Relaxed structures: CaIr2O6

In CaIr2O6, every Ir atom was replaced by Co or Rh. Each began in the structure of CaIr2O6, and the atoms and the lattice relaxed within its symmetry.

CaIr2O6 (P-31m), spin-polarized, relaxed in PBEsol:
{"group": "P-31m", "cell": {"a": 5.238, "c": 4.8}, "sites": [["Ca", "1a", 0, 0, 0], ["Ir", "2d", "1/3", "2/3", 0.5], ["O", "6k", 0, 0.3711, 0.2848]]}

CaIr2O6 (P-31m), spin-polarized, relaxed in HSE06 (doubtful):
{"group": "P-31m", "cell": {"a": 5.209, "c": 4.928}, "sites": [["Ca", "1a", 0, 0, 0], ["Ir", "2d", "1/3", "2/3", 0.5], ["O", "6k", 0, 0.363, 0.2933]]}

CaCo2O6 (P-31m), spin-polarized, relaxed in PBEsol:
{"group": "P-31m", "cell": {"a": 4.813, "c": 4.984}, "sites": [["Ca", "1a", 0, 0, 0], ["Co", "2d", "1/3", "2/3", 0.5], ["O", "6k", 0, 0.3758, 0.2972]]}

CaCo2O6 (P-31m), spin-polarized, relaxed in HSE06:
{"group": "P-31m", "cell": {"a": 4.769, "c": 5.139}, "sites": [["Ca", "1a", 0, 0, 0], ["Co", "2d", "1/3", "2/3", 0.5], ["O", "6k", 0, 0.3781, 0.3015]]}

CaRh2O6 (P-31m), spin-polarized, relaxed in PBEsol:
{"group": "P-31m", "cell": {"a": 5.16, "c": 4.823}, "sites": [["Ca", "1a", 0, 0, 0], ["O", "6k", 0, 0.3728, 0.2834], ["Rh", "2d", "1/3", "2/3", 0.5]]}

CaRh2O6 (P-31m), spin-polarized, relaxed in HSE06 (doubtful):
{"group": "P-31m", "cell": {"a": 5.127, "c": 4.984}, "sites": [["Ca", "1a", 0, 0, 0], ["O", "6k", 0, 0.3641, 0.293], ["Rh", "2d", "1/3", "2/3", 0.5]]}

CaCo2O6 (P-31m), held on the lattice of CaIr2O6, spin-polarized, relaxed in PBEsol:
{"group": "P-31m", "cell": {"a": 5.238, "c": 4.8}, "sites": [["Ca", "1a", 0, 0, 0], ["Co", "2d", "1/3", "2/3", 0.5], ["O", "6k", 0, 0.3841, 0.2999]]}

CaCo2O6 (P-31m), held on the lattice of CaIr2O6, spin-polarized, relaxed in r2SCAN:
{"group": "P-31m", "cell": {"a": 5.232, "c": 4.885}, "sites": [["Ca", "1a", 0, 0, 0], ["Co", "2d", "1/3", "2/3", 0.5], ["O", "6k", 0, 0.3843, 0.3014]]}

CaCo2O6 (P-31m), held on the lattice of CaIr2O6, spin-polarized, relaxed in HSE06:
{"group": "P-31m", "cell": {"a": 5.209, "c": 4.928}, "sites": [["Ca", "1a", 0, 0, 0], ["Co", "2d", "1/3", "2/3", 0.5], ["O", "6k", 0, 0.3792, 0.3055]]}
